Relaxed structures from a DFT study of these cases:
- a Ga vacancy with added 2 H near the interface of amorphous SiO2 on amorphous InGaZnO4 (model 2)
- a Ga vacancy near the interface of amorphous SiO2 on amorphous InGaZnO4 (model 2)

They can include metastable forms and reference structures, such as a clean host or a free molecule. Learned potentials proposed many of the starting structures, and made any amorphous part.

A periodic cell (Ga19H2In20O150Si35Zn20, charge -1), relaxed in r2SCAN:
246
Lattice="11 0 0 0 11 0 0 0 26.7144" pbc="T T T"
In 8.37 5.784 0.097
In 10.981 9.053 0.095
Zn 9.013 1.173 0.244
O 6.971 1.451 0.151
O 3.501 9.077 0.152
O 7.232 3.956 0.531
Zn 10.71 3.534 0.656
O 6.686 6.924 0.743
O 6.802 9.507 0.92
O 9.733 10.566 1.014
Zn 5.908 0.203 1.06
Ga 2.528 10.546 1.123
Zn 2.647 7.587 1.263
O 9.717 7.837 1.32
O 3.938 6.259 1.701
O 4.213 0.061 1.808
O 9.503 2.417 1.781
Zn 2.342 2.572 1.786
O 1.428 9.197 1.827
O 0.994 4.083 2.065
O 9.048 5.343 2.095
O 1.606 0.872 2.168
In 8.479 9.258 2.304
Zn 10.679 6.575 2.38
Zn 10.538 0.76 2.475
In 7.874 3.449 2.602
In 5.7 6.68 2.6
O 1.469 6.856 2.949
O 3.557 3.368 2.972
In 2.819 5.268 3.222
O 6.567 2.013 3.346
O 7.448 7.659 3.462
Ga 4.535 10.281 3.484
O 6.721 5.084 3.647
O 8.914 10.857 3.57
Ga 1.6 8.611 3.663
O 3.509 8.772 3.711
O 6.341 10.219 3.752
In 0.048 3.654 3.875
Ga 8.463 5.988 3.852
Zn 4.795 2.417 4.074
Zn 1.883 0.856 4.301
O 0.132 1.667 4.251
O 9.103 4.074 4.411
O 4.415 6.285 4.422
O 10.05 6.742 4.413
O 3.821 0.648 4.492
Ga 7.322 0.709 4.463
O 0.888 10.045 4.628
O 1.54 4.668 5.116
Zn 6.845 8.706 5.115
Zn 10.058 0.151 5.195
Ga 5.698 5.176 5.341
Ga 3.685 7.743 5.469
O 1.761 7.811 5.55
O 8.599 1.378 5.693
O 4.53 3.68 5.655
O 5 9.038 5.974
O 6.63 6.767 6.105
O 8.239 9.62 6.111
O 6.117 1.063 6.161
Ga 2.739 3.657 6.231
In 0.188 6.365 6.15
O 2.354 1.838 6.285
O 6.991 4.253 6.413
In 4.269 0.117 6.52
In 8.99 3.271 6.476
Ga 1.064 9.515 6.483
O 10.99 0.018 6.948
O 3.942 6.685 7.022
O 9.491 5.32 7.056
Zn 7.739 0.428 7.31
Zn 6.01 2.78 7.271
Ga 7.713 5.832 7.312
O 2.665 9.928 7.284
O 10.872 3.024 7.433
O 10.801 8.36 7.406
Ga 0.924 1.507 7.463
Zn 5.553 7.743 7.483
Ga 8.984 8.88 7.585
O 2.715 4.221 7.976
O 0.998 6.146 8.147
O 7.886 2.299 8.179
Ga 2.919 6.092 8.414
O 8.208 7.406 8.361
O 4.737 0.352 8.543
Zn 0.211 4.423 8.775
O 8.263 10.143 8.79
O 5.2 3.151 9.044
O 7.135 5.269 9.035
O 1.755 1.476 9.115
O 5.381 8.538 9.137
Ga 0.584 7.826 9.195
In 3.589 9.651 9.167
Zn 3.116 2.935 9.353
O 2.488 7.763 9.513
Ga 8.599 2.715 9.819
O 4.159 5.839 9.823
Ga 8.699 6.134 9.817
Ga 5.626 4.74 9.938
O 0.37 9.566 9.989
Zn 9.713 10.573 10.048
O 9.94 1.482 10.066
In 5.515 1.328 10.193
O 9.396 4.383 10.181
O 10.319 7.023 10.251
In 6.991 8.902 10.335
Ga 0.638 2.008 10.489
O 0.974 3.81 10.53
O 3.386 10.554 11.025
O 7.366 2.096 11.102
O 3.774 2.183 11.087
H 3.318 1.32 11.215
Ga 3.687 7.015 11.247
O 7.869 7.092 11.179
O 6.035 10.592 11.296
O 8.667 9.707 11.549
In 1.482 10.042 11.668
O 5.921 4.725 11.757
Zn 10.802 4.719 11.798
O 0.915 1.079 12.034
O 5.293 7.851 11.96
In 9.67 7.917 12.233
O 2.901 5.721 12.311
O 2.663 8.291 12.269
In 7.519 0.302 12.544
H 3.283 2.934 12.513
Zn 6.984 3.374 12.641
In 4.35 9.663 12.739
In 6.728 6.388 12.79
O 10.776 6.278 12.868
Zn 1.525 6.898 13.153
O 0.243 9.125 13.236
O 2.889 3.131 13.399
O 6.21 1.892 13.547
O 8.133 4.704 13.523
O 10.451 3.469 13.585
O 8.993 0.672 13.845
In 1.03 2.067 13.815
O 8.201 7.563 13.839
O 2.439 10.51 13.77
In 3.572 4.972 14.066
O 5.693 10.502 14.117
O 5.371 6.127 14.424
Si 1.143 9.822 14.425
Si 9.265 4.086 14.537
Si 5.66 0.994 14.78
O 0.205 0.03 15.018
O 2.258 6.335 15.094
Si 9.562 10.957 15.146
O 4.192 1.42 15.313
O 8.411 3.007 15.42
Si 8.184 8.091 15.363
O 8.984 9.478 15.37
O 4.047 8.175 15.535
O 1.444 8.783 15.617
O 1.687 2.518 15.655
O 9.902 5.022 15.735
Si 5.328 7.187 15.675
O 6.611 8.131 15.786
Si 2.549 7.662 15.973
O 6.666 1.14 16.058
Si 3.2 2.407 16.1
O 3.96 3.945 16.091
O 9.247 0.767 16.504
Si 8.059 1.854 16.483
O 8.866 7.217 16.522
O 5.119 6.212 16.957
Si 9.43 5.818 17.065
Si 4.684 4.717 17.375
O 2.564 7.528 17.578
O 3.147 1.985 17.65
O 5.954 3.877 17.845
O 8.28 5.047 17.909
O 8.024 2.415 18
O 10.582 6.162 18.155
O 0.748 0.79 18.39
Si 7.431 3.818 18.509
O 3.658 4.793 18.603
Si 2.015 1.784 18.767
Si 2.599 7.916 19.14
O 1.381 3.185 19.264
O 9.864 9.787 19.255
O 3.019 9.451 19.427
Si 10.865 0.056 19.548
Si 10.88 6.557 19.703
O 1.156 7.541 19.747
O 2.895 1.083 19.941
O 3.671 7.028 19.944
O 7.383 3.85 20.125
Si 3.822 5.437 20.088
O 9.953 1.145 20.353
O 9.717 7.438 20.436
O 0.151 5.168 20.517
Si 2.577 10.6 20.493
Si 9.308 8.998 20.608
O 0.979 10.493 20.597
Si 1.277 4.001 20.657
O 5.281 5.239 20.685
O 2.686 4.737 20.994
O 7.718 9.056 20.981
Si 6.501 4.444 21.353
Si 9.418 0.602 21.793
O 1.014 2.888 21.802
O 9.846 9.991 21.837
O 7.794 0.55 21.892
O 3.216 10.482 21.945
O 5.854 3.262 22.246
O 7.35 5.467 22.243
Si 7.26 10.028 22.232
O 5.669 9.895 22.328
O 10.055 1.537 22.94
Si 4.402 10.62 23.011
Si 0.476 2.287 23.195
O 4.859 1.122 23.374
O 9.618 5.002 23.417
O 8.797 7.414 23.372
Si 8.251 5.884 23.521
Si 5.295 2.65 23.615
O 7.863 9.754 23.72
O 1.387 1.237 24.046
O 3.942 3.382 24.191
O 0.476 3.504 24.24
O 0.931 6.029 24.302
Si 8.869 8.669 24.398
O 3.873 9.923 24.358
Si 10.772 4.913 24.521
O 6.451 2.829 24.749
O 3.212 7.368 24.821
O 7.538 5.64 24.92
O 10.31 9.159 24.858
Si 2.05 6.398 25.415
Si 3.988 8.687 25.385
O 5.575 8.367 25.467
Si 1.199 1.293 25.676
Si 3.454 3.54 25.727
O 8.148 8.189 25.798
O 2.751 4.98 25.925
O 10.22 4.922 26.066
O 10.777 1.86 26.203
O 2.372 2.386 26.266
O 1.522 10.831 26.277
Si 6.361 2.912 26.374
O 1.294 7.169 26.615
Si 6.73 8.279 26.565
O 4.757 3.191 26.669

A periodic cell (Ga19H2In20O150Si35Zn20, charge -1), relaxed in r2SCAN:
246
Lattice="11 0 0 0 11 0 0 0 26.7144" pbc="T T T"
In 8.366 5.767 0.082
In 10.992 9.051 0.097
Zn 9.017 1.169 0.245
O 6.974 1.437 0.155
O 3.513 9.083 0.15
O 7.24 3.937 0.519
Zn 10.712 3.531 0.642
O 6.69 6.91 0.74
O 6.812 9.492 0.917
O 9.742 10.566 1.009
Zn 5.909 0.18 1.05
Ga 2.539 10.548 1.129
Zn 2.659 7.591 1.26
O 9.735 7.842 1.331
O 3.95 6.264 1.696
O 4.223 0.061 1.819
O 9.514 2.417 1.783
Zn 2.339 2.575 1.764
O 1.441 9.198 1.831
O 0.997 4.092 2.045
O 9.054 5.342 2.088
O 1.618 0.872 2.176
In 8.491 9.257 2.301
Zn 10.696 6.566 2.368
Zn 10.552 0.757 2.473
In 7.881 3.446 2.596
In 5.711 6.68 2.602
O 1.481 6.857 2.949
O 3.551 3.362 2.959
In 2.837 5.272 3.214
O 6.585 2.012 3.362
O 7.46 7.655 3.462
Ga 4.553 10.284 3.497
O 6.736 5.078 3.641
O 8.935 10.852 3.564
Ga 1.613 8.614 3.664
O 3.521 8.777 3.714
O 6.362 10.215 3.744
Ga 8.474 5.991 3.844
In 0.06 3.656 3.85
Zn 4.802 2.416 4.051
Zn 1.907 0.868 4.311
O 0.149 1.674 4.252
O 9.122 4.081 4.411
O 4.435 6.287 4.417
O 10.06 6.736 4.42
O 3.848 0.648 4.515
Ga 7.344 0.696 4.461
O 0.902 10.051 4.635
O 1.546 4.678 5.096
Zn 6.87 8.701 5.117
Zn 10.089 0.14 5.188
Ga 5.718 5.159 5.336
O 1.78 7.815 5.542
Ga 3.709 7.75 5.461
O 4.541 3.682 5.608
O 8.627 1.365 5.678
O 5.035 9.036 5.965
In 0.228 6.378 6.133
O 6.651 6.735 6.11
O 8.283 9.599 6.096
O 6.164 1.018 6.196
Ga 2.759 3.664 6.189
O 2.358 1.849 6.28
In 9.014 3.259 6.445
O 7.014 4.226 6.417
In 4.301 0.106 6.547
Ga 1.086 9.529 6.488
O 0.019 0.038 6.962
O 3.957 6.707 7.016
O 9.525 5.317 7.114
Zn 7.809 0.419 7.313
Zn 6.103 2.714 7.312
Ga 7.711 5.795 7.336
O 2.693 9.905 7.281
O 10.889 3.056 7.426
O 10.834 8.359 7.405
Ga 0.933 1.543 7.465
Zn 5.58 7.733 7.481
Ga 9.017 8.86 7.574
O 2.765 4.228 7.926
O 7.992 2.298 8.158
O 1.015 6.141 8.158
O 8.193 7.407 8.346
Ga 2.948 6.069 8.397
O 4.641 0.414 8.59
Zn 10.952 4.558 8.669
O 8.357 10.153 8.777
O 5.289 3.074 9.027
O 1.776 1.58 9.115
O 7.165 5.237 9.071
O 5.437 8.601 9.101
Zn 3.266 2.877 9.186
Ga 0.619 7.846 9.207
In 3.601 9.633 9.178
O 2.526 7.738 9.516
Ga 8.59 2.69 9.841
O 4.206 5.824 9.786
Ga 8.682 6.182 9.825
Ga 5.622 4.657 9.956
O 0.48 9.61 9.964
Zn 9.818 10.623 10.026
O 10.027 1.558 10.08
O 9.457 4.393 10.166
O 10.304 7.081 10.226
In 7.05 8.963 10.293
In 5.239 1.244 10.424
Ga 0.74 2.023 10.548
O 0.971 3.89 10.826
O 3.496 10.554 11.045
O 7.365 2.098 11.116
O 3.81 2.595 11.051
H 1.808 4.226 11.233
Ga 3.659 6.99 11.209
O 7.865 7.143 11.177
O 6.088 10.563 11.346
O 8.732 9.762 11.501
In 1.56 10.082 11.689
O 5.941 4.732 11.765
H 3.446 2.741 12.009
Zn 10.473 4.691 11.968
O 5.249 7.803 11.953
O 0.887 1.065 12.069
O 2.784 5.654 12.171
In 9.662 7.976 12.241
O 2.649 8.262 12.261
In 7.591 0.346 12.515
Zn 6.931 3.355 12.67
In 6.709 6.404 12.775
In 4.358 9.592 12.795
O 10.714 6.319 12.882
Zn 1.493 6.869 13.117
O 0.232 9.153 13.194
O 2.901 3.078 13.337
O 6.196 1.831 13.537
O 8.154 4.682 13.495
O 10.421 3.441 13.617
In 1.119 2.118 13.811
O 8.174 7.578 13.819
O 2.432 10.468 13.785
O 9.016 0.674 13.867
In 3.541 4.879 13.943
O 5.666 10.444 14.162
O 5.324 6.069 14.377
Si 1.119 9.792 14.424
Si 9.229 4.052 14.569
Si 5.638 0.944 14.786
O 2.257 6.275 15.014
O 0.193 10.964 15.076
Si 9.558 10.943 15.171
O 4.176 1.386 15.314
O 8.339 2.994 15.427
Si 8.146 8.082 15.353
O 8.916 9.483 15.379
O 4.017 8.125 15.485
Si 5.287 7.123 15.635
O 1.403 8.694 15.567
O 1.653 2.438 15.715
O 9.872 4.987 15.756
O 6.571 8.066 15.759
Si 2.524 7.592 15.918
O 6.645 1.103 16.065
Si 3.188 2.377 16.103
O 3.936 3.907 16.09
O 9.234 0.767 16.519
Si 8.026 1.829 16.496
O 8.849 7.203 16.498
O 5.089 6.169 16.929
Si 9.395 5.809 17.068
Si 4.654 4.677 17.36
O 2.543 7.471 17.528
O 3.167 1.957 17.662
O 5.929 3.85 17.847
O 8.239 5.046 17.908
O 8.004 2.403 18.009
O 10.547 6.151 18.155
O 0.752 0.769 18.392
Si 7.404 3.807 18.508
O 3.644 4.768 18.602
Si 2.024 1.76 18.765
Si 2.589 7.888 19.085
O 1.39 3.162 19.266
O 9.855 9.775 19.26
O 3 9.429 19.368
Si 10.869 0.036 19.547
Si 10.873 6.54 19.697
O 1.153 7.518 19.713
O 2.891 1.052 19.948
O 3.668 7.019 19.903
O 7.367 3.842 20.124
Si 3.816 5.431 20.075
O 9.968 1.13 20.36
O 9.726 7.427 20.449
O 0.148 5.149 20.506
Si 2.577 10.557 20.466
Si 1.28 3.989 20.65
Si 9.313 8.986 20.615
O 0.98 10.451 20.589
O 5.271 5.244 20.688
O 2.681 4.74 20.991
O 7.724 9.042 20.993
Si 6.491 4.444 21.349
Si 9.429 0.59 21.799
O 1.02 2.884 21.805
O 9.852 9.977 21.846
O 7.805 0.54 21.902
O 3.228 10.411 21.914
O 5.847 3.264 22.247
O 7.351 5.463 22.234
Si 7.272 10.018 22.242
O 5.683 9.884 22.341
O 10.064 1.527 22.947
Si 4.396 10.601 22.992
Si 0.483 2.282 23.194
O 4.824 1.117 23.336
O 9.622 4.992 23.411
O 8.803 7.401 23.374
Si 8.253 5.872 23.512
Si 5.28 2.634 23.603
O 7.873 9.743 23.732
O 1.396 1.233 24.048
O 3.937 3.374 24.191
O 0.482 3.499 24.243
O 0.935 6.027 24.304
Si 8.879 8.655 24.401
O 3.874 9.919 24.352
Si 10.776 4.909 24.515
O 6.437 2.791 24.743
O 3.217 7.366 24.826
O 7.534 5.62 24.907
O 10.32 9.145 24.862
Si 2.054 6.395 25.417
Si 3.995 8.687 25.382
O 5.582 8.364 25.465
Si 1.204 1.288 25.676
Si 3.457 3.537 25.727
O 8.158 8.165 25.801
O 2.755 4.977 25.927
O 10.22 4.92 26.059
O 10.78 1.854 26.202
O 2.373 2.385 26.271
O 1.529 10.83 26.284
Si 6.361 2.894 26.367
O 1.301 7.166 26.619
Si 6.737 8.265 26.562
O 4.76 3.186 26.669

A periodic cell (Ga19H2In20O150Si35Zn20, charge +1), relaxed in r2SCAN:
246
Lattice="11 0 0 0 11 0 0 0 26.7144" pbc="T T T"
In 8.354 5.809 0.089
O 3.461 9.114 0.065
In 10.974 9.05 0.074
O 6.971 1.47 0.192
Zn 9.01 1.19 0.252
Zn 10.705 3.553 0.626
O 7.223 3.97 0.56
O 6.629 6.921 0.727
O 6.767 9.493 0.918
Zn 5.865 0.179 0.969
O 9.722 10.571 1.006
Ga 2.524 10.539 1.099
Zn 2.658 7.599 1.215
O 9.715 7.84 1.313
Zn 2.341 2.577 1.727
O 3.932 6.283 1.709
O 4.209 0.045 1.806
O 9.542 2.435 1.828
O 1.452 9.184 1.828
O 1.007 4.098 2.025
O 9.051 5.361 2.106
O 1.606 0.869 2.163
In 8.469 9.262 2.272
Zn 10.689 6.587 2.365
Zn 10.553 0.745 2.462
In 7.883 3.468 2.601
In 5.703 6.684 2.61
O 3.505 3.339 2.996
O 1.462 6.85 2.975
In 2.823 5.269 3.197
O 6.604 2.04 3.414
O 7.45 7.671 3.468
Ga 4.562 10.289 3.483
O 8.957 10.839 3.57
O 6.746 5.094 3.672
Ga 1.634 8.605 3.657
O 3.538 8.779 3.738
In 0.047 3.625 3.799
O 6.365 10.229 3.785
Ga 8.477 6.015 3.856
Zn 4.808 2.426 4.049
Zn 1.93 0.828 4.226
O 0.2 1.668 4.307
Ga 7.387 0.693 4.432
O 9.141 4.086 4.432
O 4.431 6.274 4.441
O 3.849 0.649 4.521
O 10.044 6.767 4.456
O 0.924 10.036 4.646
O 1.522 4.659 5.109
Zn 6.877 8.701 5.128
Zn 10.122 0.137 5.184
Ga 5.733 5.156 5.356
Ga 3.724 7.733 5.479
O 4.563 3.679 5.614
O 1.798 7.806 5.569
O 8.633 1.349 5.688
O 5.042 9.027 5.989
In 0.254 6.359 6.119
O 8.286 9.585 6.137
Ga 2.771 3.676 6.158
O 6.656 6.725 6.16
O 6.164 0.997 6.315
O 2.453 1.845 6.424
In 9.03 3.254 6.437
In 4.307 0.077 6.541
O 7.031 4.213 6.466
Ga 1.112 9.503 6.492
O 0.028 0.009 6.982
O 3.972 6.719 7.072
O 9.542 5.314 7.157
Zn 7.849 0.386 7.302
O 2.708 9.895 7.316
Zn 6.165 2.699 7.363
Ga 7.713 5.781 7.378
Ga 0.931 1.519 7.47
O 10.867 3.01 7.491
Zn 5.583 7.756 7.517
O 10.872 8.343 7.457
Ga 9.059 8.838 7.584
O 2.831 4.159 7.928
O 8.057 2.274 8.208
O 1.062 6.124 8.186
Ga 2.979 5.986 8.413
O 8.203 7.414 8.389
Zn 10.942 4.578 8.629
O 4.433 0.592 8.651
Zn 3.419 2.47 8.729
O 8.444 10.158 8.804
O 5.315 3.041 9.104
O 7.157 5.244 9.133
O 5.489 8.783 9.065
O 1.756 1.536 9.157
Ga 0.663 7.828 9.236
In 3.576 9.648 9.216
O 2.558 7.731 9.593
O 4.189 5.805 9.848
Ga 8.665 2.722 9.864
Ga 8.682 6.213 9.857
Ga 5.602 4.642 10.015
O 0.572 9.623 10.004
Zn 9.933 10.646 9.979
O 9.496 4.433 10.184
O 10.066 1.579 10.335
O 10.332 7.097 10.278
In 7.13 9.02 10.269
In 5.347 1.22 10.462
Ga 0.817 2.093 10.589
O 1.018 3.93 10.905
O 3.579 10.536 11.128
O 7.433 2.161 11.155
O 4.091 2.747 11.24
Ga 3.607 6.96 11.246
O 7.878 7.211 11.204
H 1.874 4.292 11.251
O 6.227 10.593 11.401
O 8.853 9.824 11.52
In 1.622 10.085 11.74
O 5.938 4.76 11.82
Zn 10.527 4.802 11.922
O 5.2 7.778 11.973
O 1.248 1.208 12.137
O 2.76 5.541 12.248
In 9.694 8.018 12.268
O 2.605 8.198 12.335
In 7.835 0.445 12.452
H 3.017 2.198 12.73
O 3.828 2.74 12.67
Zn 6.887 3.37 12.711
In 6.701 6.451 12.797
In 4.407 9.542 12.862
O 10.705 6.356 12.959
Zn 1.497 6.822 13.221
O 0.223 9.293 13.249
O 6.458 1.717 13.602
O 10.285 3.554 13.632
O 8.017 4.772 13.593
O 9.403 0.752 13.837
O 8.187 7.631 13.832
In 0.427 1.869 13.884
O 2.526 10.405 13.864
In 3.549 4.807 13.963
O 5.687 10.366 14.251
O 5.295 6.066 14.393
Si 1.203 9.755 14.479
O 2.157 2.897 14.609
Si 9.113 4.162 14.622
Si 5.762 0.865 14.818
O 2.27 6.192 15.058
Si 9.651 10.948 15.231
O 0.328 10.98 15.219
O 4.297 1.419 15.263
O 8.86 9.575 15.333
O 8.315 3.004 15.437
Si 8.133 8.125 15.364
O 3.992 8.082 15.562
O 1.377 8.598 15.573
Si 5.281 7.099 15.67
Si 3.194 2.449 15.774
O 9.8 5.05 15.803
O 6.564 8.049 15.772
O 4.017 3.897 16.023
Si 2.51 7.511 15.977
O 6.714 1.045 16.137
O 9.305 0.842 16.508
Si 8.053 1.861 16.543
O 8.888 7.314 16.525
O 5.123 6.134 16.961
O 2.408 1.994 17.069
Si 9.347 5.891 17.121
Si 4.697 4.636 17.358
O 2.473 7.386 17.575
O 5.949 3.777 17.842
O 8.152 5.134 17.911
O 8.09 2.463 18.033
O 10.507 6.159 18.206
O 0.476 0.716 18.294
Si 1.753 1.716 18.512
Si 7.417 3.838 18.539
O 3.628 4.648 18.546
Si 2.551 7.808 19.14
O 1.252 3.093 19.183
O 9.81 9.684 19.304
O 2.876 0.977 19.421
O 2.999 9.337 19.397
Si 10.759 10.993 19.56
Si 10.839 6.496 19.765
O 1.12 7.472 19.79
O 3.629 6.89 19.894
Si 3.775 5.3 20.043
O 7.392 3.854 20.146
Si 2.59 10.63 20.295
O 9.862 1.081 20.371
O 0.104 5.072 20.512
O 9.693 7.361 20.529
O 0.998 10.551 20.52
Si 1.207 3.88 20.604
O 5.225 5.112 20.655
Si 9.276 8.921 20.68
O 2.633 4.586 20.919
O 7.689 8.984 21.035
Si 6.471 4.404 21.372
O 0.968 2.761 21.745
O 3.293 10.764 21.725
Si 9.365 0.547 21.826
O 7.745 0.491 21.911
O 9.843 9.946 21.865
O 5.869 3.195 22.259
O 7.267 5.468 22.26
O 5.61 9.847 22.295
Si 7.2 9.976 22.253
Si 4.357 10.638 22.925
O 10.006 1.492 22.961
Si 0.434 2.241 23.174
O 9.564 4.987 23.4
O 8.758 7.397 23.382
O 4.893 1.066 23.458
Si 8.199 5.871 23.524
Si 5.308 2.609 23.641
O 7.801 9.725 23.744
O 1.356 1.216 24.046
O 3.946 3.349 24.191
O 0.444 3.494 24.178
O 3.724 9.839 24.175
O 0.897 6.013 24.293
Si 8.828 8.651 24.407
Si 10.733 4.896 24.488
O 6.455 2.829 24.777
O 3.203 7.321 24.812
O 7.497 5.627 24.93
O 10.267 9.152 24.858
Si 3.938 8.692 25.296
Si 2.023 6.372 25.401
O 5.54 8.439 25.427
Si 1.169 1.288 25.669
Si 3.446 3.525 25.719
O 8.112 8.164 25.812
O 2.719 4.952 25.917
O 10.185 4.911 26.039
O 10.756 1.878 26.201
O 2.363 2.363 26.264
O 1.469 10.829 26.288
Si 6.353 2.927 26.396
Si 6.675 8.277 26.544
O 1.282 7.156 26.609
O 4.742 3.191 26.683

A periodic cell (Ga19H2In20O150Si35Zn20, charge +1), relaxed in r2SCAN:
246
Lattice="11 0 0 0 11 0 0 0 26.7144" pbc="T T T"
In 8.354 5.814 0.093
O 3.46 9.106 0.061
In 10.968 9.056 0.076
O 6.972 1.476 0.186
Zn 9.007 1.199 0.259
Zn 10.706 3.559 0.638
O 7.219 3.978 0.561
O 6.62 6.923 0.713
O 6.768 9.499 0.907
Zn 5.867 0.184 0.959
O 9.72 10.579 1.013
Ga 2.522 10.537 1.094
Zn 2.651 7.594 1.209
O 9.703 7.849 1.309
Zn 2.344 2.575 1.749
O 3.921 6.278 1.704
O 4.21 0.043 1.786
O 9.532 2.445 1.823
O 1.447 9.181 1.816
O 1.006 4.092 2.042
O 9.041 5.371 2.105
O 1.609 0.867 2.156
In 8.46 9.277 2.278
Zn 10.67 6.603 2.376
Zn 10.546 0.756 2.463
In 7.882 3.479 2.611
In 5.695 6.684 2.595
O 3.511 3.356 3.004
O 1.452 6.852 2.97
In 2.807 5.274 3.201
O 6.592 2.059 3.41
O 7.437 7.683 3.45
Ga 4.558 10.294 3.465
Ga 1.624 8.605 3.644
O 8.927 10.863 3.573
O 6.732 5.106 3.67
O 3.531 8.785 3.724
In 0.038 3.627 3.819
O 6.356 10.244 3.781
Ga 8.463 6.026 3.858
Zn 4.807 2.446 4.058
Zn 1.916 0.829 4.229
O 0.177 1.658 4.28
O 9.134 4.109 4.437
O 4.421 6.283 4.426
O 10.031 6.797 4.439
O 3.848 0.663 4.482
Ga 7.362 0.725 4.458
O 0.911 10.031 4.624
O 1.518 4.65 5.13
Zn 6.864 8.728 5.11
Zn 10.083 0.152 5.176
Ga 5.712 5.186 5.357
Ga 3.715 7.748 5.458
O 1.79 7.798 5.57
O 8.629 1.407 5.698
O 4.544 3.686 5.663
O 5.007 9.056 5.994
In 0.199 6.348 6.126
O 6.664 6.79 6.118
O 8.259 9.629 6.13
Ga 2.75 3.635 6.179
O 6.151 1.036 6.268
O 2.412 1.808 6.335
In 4.27 0.142 6.51
In 9.034 3.314 6.484
O 7.007 4.269 6.453
Ga 1.087 9.481 6.461
O 4.018 6.674 7.024
O 10.98 10.972 6.956
O 9.505 5.358 7.12
Zn 7.83 0.448 7.3
Zn 6.11 2.756 7.313
Ga 7.716 5.853 7.337
O 2.669 9.937 7.281
Ga 0.924 1.462 7.418
O 10.912 3.003 7.449
O 10.842 8.334 7.444
Zn 5.591 7.787 7.484
Ga 9.043 8.883 7.569
O 2.708 4.13 7.983
O 1.103 6.161 8.135
O 8.016 2.319 8.214
Ga 2.999 6.031 8.366
O 8.212 7.469 8.419
O 4.476 0.587 8.611
Zn 0.634 4.321 8.664
O 8.387 10.188 8.798
O 1.695 1.452 9.116
Zn 3.342 2.544 9.051
O 5.318 3.1 9.08
O 7.087 5.352 9.073
O 5.431 8.688 9.101
In 3.58 9.694 9.142
Ga 0.62 7.782 9.205
O 2.558 7.766 9.553
O 4.143 5.786 9.836
Ga 8.686 6.143 9.839
Ga 8.607 2.733 9.888
Ga 5.619 4.691 9.981
O 0.458 9.53 10.028
Zn 9.871 10.628 9.995
In 7.127 8.969 10.218
O 9.959 1.536 10.327
O 10.362 6.965 10.284
In 5.43 1.25 10.365
Ga 0.708 2.089 10.511
O 9.169 4.409 10.463
O 0.938 3.908 10.599
O 3.841 2.424 11.069
Ga 3.635 7.087 11.113
O 3.515 10.46 11.076
O 7.346 2.088 11.153
O 7.889 7.186 11.191
O 6.159 10.54 11.363
O 8.808 9.778 11.54
H 3.262 1.964 11.692
H 2.53 4.807 11.66
Zn 10.631 4.835 11.733
In 1.591 10.021 11.691
O 5.841 4.74 11.84
O 1.127 1.112 12.027
O 5.21 7.758 11.963
O 2.804 5.587 12.186
In 9.687 7.967 12.239
O 2.621 8.155 12.324
In 7.732 0.365 12.473
Zn 6.909 3.366 12.669
In 6.743 6.428 12.77
In 4.454 9.587 12.77
O 10.713 6.298 12.941
Zn 1.435 6.921 13.233
O 0.269 9.198 13.275
O 6.401 1.747 13.61
O 2.947 3.142 13.559
O 10.303 3.535 13.627
O 7.988 4.746 13.625
In 0.298 1.784 13.722
O 9.323 0.69 13.836
O 2.559 10.397 13.81
O 8.193 7.617 13.857
In 3.711 5.037 14.013
O 5.751 10.361 14.204
O 5.388 6.193 14.439
Si 1.247 9.771 14.463
Si 9.13 4.136 14.609
O 2.11 2.712 14.709
Si 5.799 0.846 14.826
O 2.332 6.31 15.018
O 0.339 0.006 15.141
Si 9.664 10.925 15.235
O 4.34 1.353 15.355
O 8.338 2.976 15.437
Si 8.192 8.098 15.394
O 8.95 9.525 15.383
O 1.446 8.691 15.634
O 4.06 8.147 15.669
O 9.831 5.005 15.802
Si 5.353 7.177 15.761
Si 3.289 2.414 15.86
O 6.641 8.103 15.881
Si 2.562 7.588 16.016
O 6.773 0.994 16.128
O 4.019 3.897 16.065
O 9.352 0.828 16.512
Si 8.092 1.838 16.545
O 8.945 7.262 16.534
O 5.157 6.13 16.984
O 2.408 2.016 17.102
Si 9.383 5.835 17.128
Si 4.713 4.641 17.398
O 2.483 7.367 17.599
O 5.954 3.759 17.862
O 8.17 5.094 17.907
O 8.096 2.431 18.038
O 10.533 6.098 18.225
O 0.479 0.722 18.306
Si 1.747 1.722 18.544
Si 7.431 3.808 18.549
O 3.636 4.664 18.573
O 1.255 3.104 19.206
Si 2.551 7.805 19.165
O 9.811 9.68 19.301
O 2.878 0.978 19.435
O 2.998 9.336 19.404
Si 10.757 10.988 19.567
Si 10.841 6.481 19.78
O 1.114 7.471 19.798
O 3.624 6.894 19.933
Si 3.783 5.305 20.077
O 7.402 3.834 20.155
Si 2.59 10.628 20.308
O 9.861 1.077 20.374
O 9.683 7.353 20.515
O 0.998 10.545 20.523
Si 1.216 3.88 20.636
O 0.117 5.075 20.554
O 5.244 5.117 20.658
Si 9.271 8.915 20.675
O 2.648 4.577 20.948
O 7.685 8.98 21.027
Si 6.483 4.396 21.381
O 3.291 10.763 21.733
Si 9.362 0.541 21.83
O 0.976 2.746 21.758
O 7.742 0.485 21.904
O 9.841 9.939 21.859
Si 7.196 9.971 22.249
O 5.866 3.192 22.261
O 7.282 5.462 22.259
O 5.606 9.844 22.291
Si 4.359 10.636 22.933
O 10.003 1.485 22.964
Si 0.432 2.231 23.187
O 9.571 4.985 23.4
O 8.765 7.397 23.376
O 4.9 1.063 23.461
Si 8.209 5.87 23.527
Si 5.306 2.609 23.647
O 7.802 9.721 23.736
O 1.353 1.208 24.054
O 3.942 3.343 24.192
O 0.443 3.488 24.181
O 3.72 9.837 24.176
O 0.902 6.007 24.285
Si 8.83 8.65 24.404
Si 10.737 4.894 24.492
O 6.455 2.837 24.777
O 3.207 7.316 24.805
O 7.504 5.628 24.929
O 10.267 9.157 24.855
Si 3.938 8.687 25.294
Si 2.024 6.37 25.397
O 5.542 8.443 25.416
Si 1.168 1.287 25.679
Si 3.443 3.521 25.722
O 8.111 8.163 25.804
O 2.717 4.949 25.915
O 10.188 4.912 26.041
O 10.757 1.881 26.207
O 2.364 2.36 26.266
O 1.466 10.824 26.286
Si 6.353 2.933 26.399
Si 6.675 8.28 26.537
O 1.278 7.157 26.597
O 4.741 3.192 26.683
